Relaxed point defects in CuLi3Nb4La8O24 (P-1)

Each is one defect in a periodic cell, named by the atoms that it adds and removes. Nearby atoms may have rearranged, and its site needn't be the most stable one. Unless it was free, the lattice is the bulk crystal's, which may come from another functional.

Cu in place of one O atom (Cu3La16Li6Nb8O47, charge +2, atomic moments summing to 0.7 μB), loosely relaxed in r2SCAN:
80
Lattice="-7.8254 8.0908 0.0028 -0.3321 -8.0443 -7.9454 -8.0769 -0.0352 7.9445" pbc="T T T"
La -2.083 -5.838 -5.98
O -3.99 -4.412 -5.9
La -5.94 -1.803 -5.911
O -7.886 -0.461 -5.924
O -10.105 0.427 -4.425
O -7.725 1.96 -4.423
O -6.186 -3.604 -4.334
O -3.861 -2.023 -4.338
Li -8.226 -3.991 -4.021
Nb -4.253 -3.94 -3.955
Li -4.115 0.026 -3.971
Nb -8.193 0.054 -3.992
Li -8.032 4.01 -3.973
O -2.308 -4.285 -3.653
O -4.664 -5.912 -3.597
O -8.636 -1.877 -3.587
O -6.26 -0.354 -3.596
La -10.42 -2.513 -2.084
O -8.426 0.616 -2.075
La -10.415 2.04 -2.071
La -6.528 -6.225 -2.034
O -7.827 -4.236 -1.98
O -4.475 -3.537 -2.025
La -6.482 -2.152 -1.993
La -6.243 1.762 -1.957
La -2.333 -2.24 -1.919
O -3.592 -0.232 -1.918
O -7.53 3.773 -1.908
O -11.22 -0.278 -1.755
O -14.081 -0.382 -0.547
Cu -9.478 -0.218 -0.52
O -12.402 1.886 -0.489
O -10.211 -4.518 -0.423
O -8.707 -2.111 -0.416
O -6.015 -0.409 -0.393
O -8.342 5.987 -0.356
O -4.441 1.951 -0.338
O -9.917 3.634 -0.344
Nb -12.264 -0.057 -0.072
Li -4.221 -4.055 -0.003
Nb -8.276 -4.041 -0.01
Nb -4.082 0.025 0.019
Cu -0.083 0.02 -0.023
Nb -7.98 4.077 0.026
Li -3.964 4.073 -0.011
O -7.852 -5.975 0.269
O -6.349 -3.631 0.363
O -11.859 -1.936 0.414
O -3.712 -1.926 0.384
O -2.152 0.424 0.403
O -7.55 2.147 0.372
O -6.055 4.515 0.42
Cu -7.65 0.319 0.765
O -12.587 0.295 1.849
O -8.772 -3.873 1.906
O -4.577 0.256 1.94
La -5.756 -1.959 2.006
La -14.001 2.237 1.959
La -9.847 2.272 2.043
La -5.74 2.366 1.993
O -11.888 3.515 2.026
O -8.488 4.287 1.963
La -9.743 6.332 2.001
La -10.087 -1.912 2.084
O -7.853 -0.902 2.144
O -9.979 0.365 3.498
O -7.583 1.858 3.514
O -14.001 4.396 3.636
O -11.544 5.878 3.585
Li -4.028 0.032 3.864
Nb -8.081 -0.045 3.98
Nb -12.102 3.941 3.981
O -10.138 3.505 4.271
O -6.152 -0.43 4.378
O -12.531 2.044 4.358
O -8.594 -1.932 4.505
O -8.336 0.52 5.875
La -10.349 1.78 5.947
O -12.287 4.454 5.895
La -14.301 5.798 5.88

Cu in place of one O atom (Cu3La16Li6Nb8O47, charge -2, atomic moments summing to 0.8 μB), loosely relaxed in r2SCAN:
80
Lattice="-7.8254 8.0908 0.0028 -0.3321 -8.0443 -7.9454 -8.0769 -0.0352 7.9445" pbc="T T T"
La -5.89 -1.706 -6.053
La -2.027 -5.808 -5.911
O -3.951 -4.412 -5.896
O -7.941 -0.49 -5.841
O -6.178 -3.512 -4.366
O -3.827 -1.999 -4.363
O -10.116 0.466 -4.36
O -7.699 1.956 -4.408
Nb -4.271 -3.895 -3.964
Nb -8.191 0.065 -3.937
Li -7.974 4.059 -3.942
O -4.767 -5.839 -3.617
O -2.337 -4.325 -3.628
O -8.684 -1.867 -3.522
O -6.283 -0.323 -3.498
O -11.941 -0.2 -2.067
La -10.558 1.928 -2.08
O -7.742 -4.373 -1.959
O -4.486 -3.47 -2.039
La -6.539 -2.193 -2.012
La -10.564 -2.142 -1.996
O -8.494 0.597 -2.03
La -6.261 1.776 -1.96
O -7.474 3.786 -1.96
La -6.467 -6.47 -1.933
La -2.308 -2.303 -1.9
O -3.487 -0.226 -1.884
O -8.628 -2.153 -0.502
O -10.221 -4.486 -0.402
O -14.182 -0.427 -0.388
O -5.958 -0.448 -0.445
O -4.411 1.944 -0.373
O -12.557 2.037 -0.404
O -9.957 3.611 -0.443
Cu -9.486 -0.067 -0.292
O -8.418 6.026 -0.303
Nb -8.292 -4.068 -0.061
Li -4.268 -4.097 -0.038
Li -12.324 -3.958 0.017
Nb -12.055 0.023 0.005
Nb -4.048 0.021 0.032
Cu -0.044 0.019 0.006
Nb -7.976 4.059 -0.001
O -7.906 -5.998 0.342
O -7.411 2.112 0.312
O -6.357 -3.609 0.385
O -11.89 -2.008 0.41
O -3.691 -1.924 0.417
O -5.987 4.504 0.449
O -2.154 0.456 0.49
Cu -7.498 0.29 0.771
O -8.755 -3.863 1.895
O -4.628 0.266 1.936
La -13.938 2.251 1.908
La -9.782 2.289 1.936
La -5.754 -1.976 2.02
La -10.105 -1.907 2.01
O -12.645 0.342 1.969
La -5.748 2.428 2.011
O -11.833 3.556 2.034
O -8.464 4.311 1.982
La -9.704 6.305 2.01
O -7.841 -0.934 2.133
O -10.009 0.359 3.441
O -7.628 1.825 3.424
O -13.942 4.377 3.619
O -11.54 5.915 3.586
Li -12.101 0.02 3.923
Nb -8.139 -0.061 3.968
Li -4.152 -0.051 3.95
Nb -12.025 3.966 3.988
Li -8 4.015 3.99
O -10.09 3.555 4.28
O -6.215 -0.455 4.37
O -12.462 2.078 4.433
O -8.624 -1.942 4.493
O -8.404 0.53 5.843
O -12.229 4.492 5.911
La -10.344 1.846 5.95
La -14.246 5.847 6.046

Cu in place of one La atom (Cu3La15Li6Nb8O48, charge -2), loosely relaxed in r2SCAN:
80
Lattice="-7.8254 8.0908 0.0028 -0.3321 -8.0443 -7.9454 -8.0769 -0.0352 7.9445" pbc="T T T"
La -1.932 -5.799 -5.904
O -3.966 -4.512 -5.891
La -5.891 -1.785 -5.943
O -7.79 -0.374 -5.873
O -6.156 -3.584 -4.377
O -3.768 -2.079 -4.384
O -7.641 1.973 -4.361
O -10.04 0.614 -4.214
Li -11.964 -0.061 -4.09
Nb -4.248 -4.029 -3.958
Li -8.294 -3.9 -4.045
Nb -8.207 -0.055 -4.002
Li -4.073 0.016 -3.954
Li -7.949 4.036 -3.939
O -2.304 -4.392 -3.597
O -6.212 -0.342 -3.58
O -4.728 -5.896 -3.528
O -8.505 -1.892 -3.416
O -4.45 -3.469 -2.043
La -10.4 -2.323 -1.979
La -2.297 -2.273 -2.011
La -6.42 -2.128 -1.982
O -8.325 0.576 -2.027
La -6.218 1.757 -1.971
La -10.302 1.87 -2.013
La -6.526 -6.372 -1.922
O -7.702 -4.285 -1.918
O -11.552 -0.254 -1.933
O -3.51 -0.251 -1.894
O -7.46 3.783 -1.907
O -8.169 6.004 -0.628
O -14.011 -0.415 -0.504
O -9.914 3.685 -0.452
O -10.165 -4.397 -0.432
O -8.612 -2.085 -0.4
O -5.9 -0.407 -0.405
O -12.499 1.945 -0.407
O -4.472 1.949 -0.335
Li -4.257 -4.085 -0.035
Li -12.294 -4.037 0.01
Nb -8.21 -4.017 -0.004
Nb -12.147 0.006 -0.034
Cu -8.235 -0.016 -0.018
Nb -8.015 4.119 0.047
Nb -3.993 -0.02 0.077
O -2.141 0.738 0.296
O -7.839 -5.905 0.398
O -6.301 -3.532 0.402
O -11.778 -1.931 0.363
O -3.668 -1.929 0.445
O -10.235 0.465 0.45
O -7.638 2.199 0.416
O -6.053 4.505 0.466
Cu -8.614 7.487 0.51
Cu -10.184 5.573 1.796
O -8.747 -3.764 1.933
O -12.665 0.233 1.911
La -5.791 2.306 1.915
O -8.591 4.422 1.925
La -10.024 -1.765 2.001
La -5.824 -1.84 2.033
O -7.827 -0.565 2.013
O -4.541 0.287 1.967
La -13.955 2.207 2.05
La -9.781 2.231 2.01
O -11.839 3.459 2.044
O -7.646 1.909 3.419
O -10.032 0.379 3.524
O -11.521 5.914 3.524
O -13.935 4.451 3.633
Nb -8.097 0.014 3.94
Nb -11.989 4.045 3.959
O -8.605 -1.91 4.341
O -10.071 3.604 4.342
O -6.192 -0.426 4.353
O -12.476 2.101 4.398
O -8.35 0.617 5.795
O -12.217 4.507 5.908
La -14.231 5.833 5.913
La -10.365 1.841 5.979

Cu in place of one Nb atom (Cu3La16Li6Nb7O48, charge -4), loosely relaxed in r2SCAN:
80
Lattice="-7.8254 8.0908 0.0028 -0.3321 -8.0443 -7.9454 -8.0769 -0.0352 7.9445" pbc="T T T"
La -1.954 -5.859 -5.974
La -5.925 -1.786 -5.961
O -3.98 -4.589 -5.885
O -7.947 -0.511 -5.896
O -6.143 -3.61 -4.381
O -3.747 -2.114 -4.438
O -7.655 1.937 -4.389
O -10.051 0.51 -4.313
Nb -4.225 -4.019 -3.975
Nb -8.138 0.026 -3.971
Li -4.125 0.023 -4.004
Li -12.148 0.029 -3.941
O -2.307 -4.429 -3.568
O -8.619 -1.886 -3.556
O -6.224 -0.458 -3.633
O -4.702 -5.924 -3.51
La -10.56 -2.447 -2.159
O -4.469 -3.45 -2.064
La -6.143 1.821 -2.054
La -2.283 -2.283 -1.961
La -6.496 -2.178 -1.974
O -8.327 0.563 -2.048
La -10.346 1.837 -1.983
La -6.536 -6.375 -1.939
O -7.694 -4.296 -1.918
O -3.488 -0.28 -1.911
O -11.598 -0.25 -1.905
O -7.492 3.791 -1.929
O -14.074 -0.449 -0.488
O -5.96 -0.365 -0.53
O -10.166 -4.566 -0.391
O -8.712 -2.132 -0.434
O -12.495 1.94 -0.448
O -4.401 1.935 -0.378
O -9.907 3.646 -0.438
O -8.335 5.972 -0.377
Nb -8.263 -4.037 0
Li -4.221 -4.012 -0.014
Nb -12.175 0.008 0
Nb -4.058 0.004 -0.001
Nb -7.971 4.047 0.001
Li -3.895 4.018 0.011
Cu -8.078 0.031 0.064
O -7.812 -5.944 0.432
O -6.358 -3.51 0.389
O -11.854 -1.924 0.447
O -3.719 -1.93 0.378
O -7.608 2.124 0.38
O -6.036 4.453 0.436
O -2.157 0.37 0.53
O -10.276 0.464 0.488
O -8.83 -3.78 1.917
La -9.988 -1.701 1.935
O -12.753 0.268 1.905
O -4.631 0.284 1.91
O -11.813 3.657 1.874
O -8.451 4.306 1.931
La -5.835 2.291 1.957
O -7.779 -0.616 2.074
La -9.966 2.391 2.112
La -9.801 6.273 2.056
La -5.677 -1.988 2.163
La -13.79 2.468 2.161
O -10.009 0.412 3.511
O -7.53 1.873 3.554
O -14.157 4.496 3.623
O -11.456 6.192 3.597
Li -8.235 -3.996 3.944
Nb -8.096 -0.016 3.971
Cu -11.999 4.024 3.971
Li -7.958 3.967 4
O -12.564 1.868 4.349
O -9.86 3.562 4.325
O -8.665 -1.903 4.388
O -6.184 -0.439 4.432
La -10.518 1.952 5.785
La -14.048 5.669 5.826
O -8.414 0.585 5.869
O -12.204 4.403 6.069
Cu -8.115 -0.062 7.88

Cu in place of one Nb atom (Cu3La16Li6Nb7O48, charge -3, atomic moments summing to 1 μB), loosely relaxed in r2SCAN:
80
Lattice="-7.8254 8.0908 0.0028 -0.3321 -8.0443 -7.9454 -8.0769 -0.0352 7.9445" pbc="T T T"
La -1.957 -5.857 -5.967
La -5.941 -1.801 -5.965
O -3.987 -4.593 -5.888
O -7.948 -0.512 -5.893
O -6.147 -3.61 -4.376
O -3.741 -2.119 -4.448
O -7.632 1.938 -4.391
O -10.045 0.526 -4.301
Nb -4.226 -4.02 -3.976
Nb -8.135 0.026 -3.97
Li -4.13 -0.003 -4.006
Li -12.141 0.055 -3.939
O -2.303 -4.429 -3.571
O -8.645 -1.886 -3.554
O -6.226 -0.475 -3.644
O -4.704 -5.921 -3.497
O -4.462 -3.448 -2.061
La -10.542 -2.374 -2.112
La -6.142 1.823 -2.072
La -2.269 -2.288 -1.972
La -6.492 -2.178 -1.982
O -8.326 0.563 -2.049
La -10.329 1.849 -1.976
La -6.533 -6.37 -1.927
O -7.725 -4.299 -1.928
O -3.463 -0.292 -1.901
O -11.609 -0.211 -1.91
O -7.51 3.8 -1.935
O -14.075 -0.441 -0.479
O -5.955 -0.36 -0.545
O -10.176 -4.547 -0.397
O -8.698 -2.128 -0.424
O -4.378 1.939 -0.41
O -12.514 1.952 -0.378
O -9.921 3.648 -0.399
O -8.323 5.972 -0.38
Cu -0.089 -0.027 -0.065
Nb -8.265 -4.038 0
Li -4.226 -3.983 0.021
Nb -12.174 0.007 0
Nb -4.058 0.002 -0.001
Nb -7.972 4.047 0.001
Li -3.891 3.987 -0.024
Cu -8.027 0.032 0.065
O -7.825 -5.947 0.421
O -6.35 -3.528 0.393
O -11.837 -1.937 0.378
O -3.742 -1.935 0.406
O -7.617 2.123 0.382
O -6.023 4.448 0.396
O -2.162 0.364 0.546
O -10.273 0.458 0.481
O -8.8 -3.775 1.928
La -9.994 -1.708 1.918
O -12.74 0.228 1.91
O -4.654 0.297 1.899
O -8.43 4.298 1.936
La -5.846 2.294 1.973
O -11.813 3.678 2.014
La -5.692 -1.948 2.143
O -7.783 -0.61 2.073
La -9.916 2.336 2.076
La -13.81 2.391 2.116
La -9.805 6.267 2.068
O -10.007 0.38 3.507
O -7.601 1.897 3.539
O -11.47 6.222 3.6
O -13.995 4.445 3.672
Li -8.201 -4.007 3.95
Nb -8.094 -0.014 3.973
Cu -12.01 4.031 3.972
Li -7.993 3.978 3.994
O -12.547 1.838 4.345
O -10.024 3.616 4.274
O -8.593 -1.926 4.402
O -6.184 -0.41 4.435
La -10.502 1.918 5.802
O -8.412 0.58 5.872
O -12.207 4.381 5.931
La -14.1 5.731 5.865

Nb in place of one O atom (Cu2La16Li6Nb9O47, charge +1), loosely relaxed in r2SCAN:
80
Lattice="-7.8254 8.0908 0.0028 -0.3321 -8.0443 -7.9454 -8.0769 -0.0352 7.9445" pbc="T T T"
La -6.014 -1.781 -5.96
La -1.973 -5.869 -5.908
O -3.926 -4.527 -5.83
O -7.898 -0.351 -5.809
O -6.11 -3.544 -4.358
O -3.729 -2.04 -4.41
O -7.753 2.027 -4.263
O -10.104 0.523 -4.199
Li -12.079 -0.03 -3.954
Li -8.108 -4.073 -3.929
Li -0.187 -4.003 -3.932
Nb -4.191 -3.924 -3.94
Nb -8.187 0.086 -3.882
O -6.219 -0.242 -3.559
O -2.3 -4.382 -3.514
O -8.601 -1.848 -3.504
O -4.75 -5.731 -3.251
O -4.4 -3.236 -2.012
La -10.524 -2.348 -2.028
La -2.272 -2.115 -1.974
La -6.486 -1.998 -1.994
La -6.154 1.876 -2.017
La -6.588 -6.741 -1.944
O -11.746 -0.141 -1.905
O -8.306 0.589 -1.945
La -10.359 1.896 -1.943
O -7.525 3.852 -1.895
O -7.32 -4.385 -1.848
O -3.598 -0.185 -1.814
Li -5.439 -4.533 -1.32
O -10.059 -4.53 -0.498
O -8.522 -2.229 -0.472
O -14.051 -0.503 -0.424
O -5.952 -0.505 -0.258
O -4.404 1.939 -0.273
O -12.509 2.087 -0.242
O -8.451 5.985 -0.221
Nb -8.201 -4.145 -0.074
O -9.97 3.582 -0.065
Cu -0.196 -0.019 -0.012
Cu -8.09 0.064 0.041
Li -3.927 4.001 -0.002
Nb -7.868 4.124 0.048
Nb -12.113 -0.024 0.065
Nb -4.071 0.046 0.129
O -7.884 -6.08 0.345
O -11.746 -1.943 0.311
O -5.947 4.515 0.324
O -10.255 0.454 0.429
O -7.515 2.169 0.395
O -6.111 -3.736 0.499
O -3.739 -2.017 0.567
O -2.181 0.275 0.66
Nb -11.864 4.06 0.711
O -8.668 -3.863 1.872
O -12.748 0.163 1.923
La -9.995 -1.894 1.958
O -8.009 -0.499 2.046
O -8.161 4.332 2.01
La -5.967 -1.785 2.117
O -4.647 0.328 2.056
La -14.059 2.138 2.122
La -9.51 2.173 2.062
La -5.803 2.345 2.063
La -9.66 6.255 2.129
Nb -11.898 4.019 3.481
O -10.101 0.408 3.63
O -13.912 4.48 3.649
O -7.559 1.807 3.651
O -11.48 6.015 3.712
Li -12.162 0.012 3.856
Nb -8.238 -0.105 4.02
O -9.997 3.557 4.139
O -12.52 2.114 4.2
O -8.703 -2.007 4.267
O -6.282 -0.551 4.405
La -10.549 1.943 5.767
O -8.552 0.398 5.916
La -13.906 5.632 5.856
O -12.07 4.3 5.956

Nb in place of one O atom (Cu2La16Li6Nb9O47, charge +3), loosely relaxed in r2SCAN:
80
Lattice="-7.8254 8.0908 0.0028 -0.3321 -8.0443 -7.9454 -8.0769 -0.0352 7.9445" pbc="T T T"
La -2.234 -5.883 -6.002
O -3.988 -4.278 -5.973
La -5.954 -1.747 -6.032
O -7.867 -0.421 -5.892
O -10.109 0.388 -4.468
O -6.207 -3.531 -4.373
O -3.922 -1.942 -4.418
O -7.743 1.94 -4.248
Li -8.167 -3.996 -4.032
Nb -4.31 -3.826 -3.996
Li -12.113 0.02 -3.986
Nb -8.196 0.02 -4.021
Li -4.175 0.037 -4.008
Li -8.017 3.899 -3.88
O -2.3 -4.144 -3.774
O -4.624 -5.834 -3.68
O -8.659 -1.855 -3.489
O -6.321 -0.338 -3.467
La -10.556 -2.59 -2.18
La -6.475 -6.361 -2.086
O -4.403 -3.526 -2.057
La -10.453 2.236 -2.121
O -7.756 -4.313 -2.032
La -6.458 -2.183 -1.955
O -8.541 0.676 -1.983
La -2.304 -2.195 -1.86
O -3.656 -0.266 -1.915
O -11.202 -0.117 -1.883
La -6.305 1.77 -1.932
O -7.621 3.775 -1.884
Nb -9.48 -0.435 -0.675
O -13.728 -0.617 -0.598
O -10.201 -4.596 -0.462
O -12.388 2.039 -0.494
O -8.617 -2.22 -0.367
O -6.083 -0.392 -0.355
O -4.451 1.942 -0.312
O -9.916 3.714 -0.3
O -8.273 6.045 -0.32
Nb -8.26 -4.213 -0.126
Li -4.054 3.872 -0.106
Li -4.28 -4.052 0.033
Nb -4.154 0.003 0.018
Cu -0.185 0.042 -0.045
Nb -12.092 0.208 0.05
O -7.75 -6.117 0.126
Nb -7.965 4.114 0.058
O -11.072 -1.553 0.329
O -6.365 -3.66 0.363
O -3.775 -1.948 0.398
O -2.187 0.373 0.377
O -7.485 2.206 0.42
O -6.012 4.541 0.394
Cu -7.801 0.445 0.953
O -8.665 -4.17 1.864
O -12.699 0.351 1.893
La -5.771 -1.963 2.018
O -4.531 0.251 1.953
La -14.156 2.303 2
La -5.704 2.362 2.017
O -11.962 3.506 2.046
O -8.485 4.341 1.986
La -9.815 6.339 1.992
La -9.866 2.349 2.063
O -7.888 -0.95 2.162
La -9.943 -2.239 2.314
O -7.561 1.881 3.512
O -9.99 0.45 3.563
O -14.063 4.385 3.647
O -11.575 5.841 3.607
Nb -8.107 0 3.947
Nb -12.182 3.877 3.987
O -10.205 3.465 4.274
O -6.159 -0.399 4.354
O -12.592 2.011 4.384
O -8.634 -1.915 4.492
O -8.316 0.467 5.859
La -10.368 1.696 5.897
O -12.36 4.397 5.919
La -14.32 5.826 5.871

Nb in place of one O atom (Cu2La16Li6Nb9O47, charge +5, atomic moments summing to 1.6 μB), loosely relaxed in r2SCAN:
80
Lattice="-7.8254 8.0908 0.0028 -0.3321 -8.0443 -7.9454 -8.0769 -0.0352 7.9445" pbc="T T T"
Cu -7.979 -0.15 -7.892
La -1.923 -5.993 -5.871
O -3.988 -4.577 -5.901
O -8.076 -0.584 -5.94
La -5.936 -1.838 -5.796
O -7.636 1.83 -4.364
O -6.121 -3.677 -4.283
O -3.749 -2.171 -4.301
O -10.093 0.356 -4.276
Li -0.301 -4.176 -4.017
Nb -8.177 -0.08 -3.983
Nb -4.198 -4.097 -3.87
O -2.289 -4.578 -3.677
O -8.567 -2.029 -3.605
O -6.238 -0.489 -3.62
O -4.735 -5.995 -3.515
La -6.262 1.685 -2.095
O -4.363 -3.58 -1.978
La -6.458 -2.3 -2.04
La -10.333 -2.155 -1.985
La -2.32 -2.204 -1.981
O -8.406 0.376 -2.049
La -10.337 1.779 -2.025
O -7.532 3.647 -2.001
La -6.487 -6.493 -1.942
O -7.788 -4.476 -1.904
O -3.381 -0.105 -1.891
O -11.672 -0.216 -1.839
Li -13.239 -2.236 -0.559
O -5.845 -0.363 -0.57
O -10.241 -4.251 -0.542
O -8.469 -2.155 -0.442
O -14.022 -0.599 -0.435
O -8.252 5.792 -0.435
O -9.848 3.437 -0.258
O -12.55 1.906 -0.24
Nb -7.958 3.864 -0.058
Nb -8.181 -4.073 0.012
Cu -8.151 -0.027 0.01
Nb -4.061 -0.013 -0.026
O -3.046 1.698 0.046
Nb -3.778 3.738 0.043
Li -12.077 3.891 -0.019
Nb -12.148 0.043 0.104
O -7.337 1.995 0.225
O -5.783 4.379 0.348
O -8.006 -6.055 0.398
O -6.304 -3.692 0.421
O -3.419 -1.768 0.359
O -11.836 -2.085 0.462
O -10.245 0.29 0.513
O -8.811 -3.924 1.897
O -4.573 0.289 1.859
O -8.223 4.037 1.923
La -5.809 -1.861 2.031
O -7.844 -0.565 1.982
O -12.721 0.211 1.991
La -9.925 2.173 2.019
La -13.935 2.294 2.017
La -10.045 -1.894 2.052
O -11.789 3.634 2.076
La -5.951 2.241 2.177
La -9.662 5.922 2.162
O -10.05 0.333 3.571
O -13.948 4.438 3.614
O -11.558 5.96 3.605
O -7.757 1.865 3.712
Nb -8.123 -0.061 3.845
Li -12.072 0.008 3.979
Nb -12.015 4.035 4.045
Li -11.823 8.032 3.962
Li -7.938 3.91 4.054
O -6.196 -0.491 4.197
O -8.66 -2.034 4.263
O -10.068 3.701 4.278
O -12.44 2.134 4.397
La -14.592 5.787 5.653
La -9.984 1.808 5.815
O -8.259 0.177 5.915
O -12.291 4.588 6.018

Nb in place of one O atom (Cu2La16Li6Nb9O47, charge +7), relaxed in r2SCAN:
80
Lattice="-7.8254 8.0908 0.0028 -0.3321 -8.0443 -7.9454 -8.0769 -0.0352 7.9445" pbc="T T T"
Li -4.258 -3.991 -7.887
Cu -8.112 -0.031 -7.849
La -1.93 -5.924 -5.895
O -3.832 -4.396 -5.882
La -5.91 -1.689 -5.86
O -7.892 -0.381 -5.803
O -3.681 -1.983 -4.309
O -10.103 0.405 -4.253
O -6.018 -3.488 -4.24
O -7.75 2.005 -4.22
Nb -4.067 -3.886 -4.059
Li -4.341 -7.713 -3.935
Li -8.188 -3.923 -3.897
Li -4.044 0.029 -3.909
Nb -8.154 0.056 -3.867
Li -8.084 3.99 -3.827
O -6.199 -0.26 -3.566
O -2.234 -4.324 -3.539
O -8.549 -1.876 -3.485
O -4.709 -5.741 -3.432
Li -5.465 -4.645 -2.036
La -2.126 -2.096 -1.986
La -6.416 -1.999 -1.991
La -10.334 1.893 -1.987
La -6.624 -6.745 -1.903
La -10.332 -2.184 -1.879
O -11.769 -0.135 -1.92
O -8.37 0.465 -1.92
O -7.349 -4.367 -1.849
O -4.294 -3.346 -1.803
La -6.318 1.741 -1.753
O -7.524 3.862 -1.824
O -3.56 -0.247 -1.74
O -10.08 -4.42 -0.481
O -12.548 2.275 -0.475
O -8.447 -2.189 -0.359
O -14.056 -0.447 -0.377
O -5.946 -0.421 -0.277
O -4.371 1.963 -0.21
O -10.049 3.708 -0.182
O -8.399 5.994 -0.151
Nb -8.202 -4.147 -0.099
Cu -8.396 -0.022 0.04
Nb -12.097 -0.007 0.061
Nb -7.777 4.133 0.137
Nb -4.079 0.104 0.172
Nb -11.953 4.116 0.174
O -7.875 -6.08 0.322
O -10.32 0.73 0.296
O -11.669 -1.845 0.385
O -6.095 -3.66 0.488
O -7.565 2.187 0.485
O -5.93 4.526 0.454
O -2.147 0.327 0.58
O -3.79 -2.068 0.672
O -8.49 -3.938 1.894
O -12.722 0.37 1.898
La -9.942 -2.069 2.032
La -6.182 -1.7 1.956
O -8.167 -0.38 2.008
O -8.325 4.31 2.042
La -9.568 6.318 2.033
O -4.614 0.227 2.089
La -14.12 2.235 2.107
La -9.638 2.201 2.072
O -11.779 3.483 2.077
La -5.826 2.338 2.207
O -13.684 4.692 3.629
O -7.646 1.887 3.719
O -10.113 0.56 3.802
Nb -8.245 -0.027 3.97
O -8.588 -1.993 4.21
Nb -12.045 3.816 4.157
O -6.268 -0.446 4.304
O -10.127 3.937 4.27
O -12.51 2.072 4.571
O -12.157 4.664 5.892
La -14.189 5.855 5.889
O -8.483 0.19 5.966
La -10.285 1.707 6.034

Nb in place of one O atom (Cu2La16Li6Nb9O47, charge -1), loosely relaxed in r2SCAN:
80
Lattice="-7.8254 8.0908 0.0028 -0.3321 -8.0443 -7.9454 -8.0769 -0.0352 7.9445" pbc="T T T"
La -1.999 -5.876 -5.978
La -6.025 -1.822 -5.993
O -3.917 -4.476 -5.814
O -7.891 -0.399 -5.798
O -3.753 -2.031 -4.398
O -6.129 -3.54 -4.337
O -7.795 2.028 -4.306
O -10.117 0.532 -4.219
Li -12.056 -0.034 -3.959
Li -8.118 -4.092 -3.949
Nb -4.212 -3.914 -3.911
Nb -8.208 0.108 -3.899
Li -8.012 4.076 -3.931
O -6.234 -0.226 -3.554
O -8.615 -1.846 -3.512
O -2.326 -4.329 -3.428
O -4.733 -5.752 -3.291
La -6.573 -6.73 -1.983
O -4.47 -3.231 -1.998
La -10.512 -2.34 -2.014
La -6.547 -1.983 -2.012
O -8.348 0.576 -1.959
La -2.281 -2.154 -1.897
O -11.732 -0.144 -1.916
La -6.125 1.784 -1.932
La -10.366 1.892 -1.929
O -7.498 3.792 -1.91
O -7.342 -4.399 -1.838
O -3.565 -0.193 -1.836
Li -5.497 -4.491 -1.215
O -10.065 -4.547 -0.459
O -8.546 -2.223 -0.465
O -14.036 -0.489 -0.447
O -5.979 -0.369 -0.402
O -4.367 1.955 -0.277
O -12.549 2.075 -0.274
O -8.343 6.022 -0.287
O -9.914 3.685 -0.128
Nb -8.161 -4.14 -0.03
Cu -0.136 -0.015 -0.025
Li -3.934 3.987 -0.03
Nb -7.892 4.093 0.009
Nb -12.116 0.003 0.066
Cu -8.115 0.035 0.094
Nb -4.045 -0.016 0.134
O -11.72 -1.92 0.309
O -5.915 4.507 0.311
O -7.944 -6.109 0.408
O -10.255 0.524 0.395
O -7.472 2.142 0.386
O -6.174 -3.798 0.546
O -3.775 -1.989 0.568
O -2.145 0.264 0.683
Nb -11.869 4.045 0.772
O -8.714 -3.856 1.906
O -12.758 0.14 1.926
La -10.014 -1.913 1.981
La -9.509 2.205 2.04
La -5.77 2.355 2.012
O -8.129 4.336 1.99
La -5.88 -1.791 2.103
O -7.995 -0.575 2.054
O -4.635 0.355 2.069
La -14.05 2.141 2.133
La -9.667 6.23 2.101
Nb -11.886 4.008 3.48
O -10.091 0.401 3.58
O -7.54 1.789 3.609
O -13.913 4.506 3.659
O -11.458 6.03 3.702
Li -12.16 0.007 3.873
Nb -8.239 -0.115 4.012
O -12.528 2.104 4.232
O -9.969 3.55 4.163
O -8.712 -2.005 4.33
O -6.275 -0.56 4.401
La -10.55 1.939 5.813
O -8.536 0.456 5.89
La -13.949 5.617 5.86
O -12.062 4.333 5.959
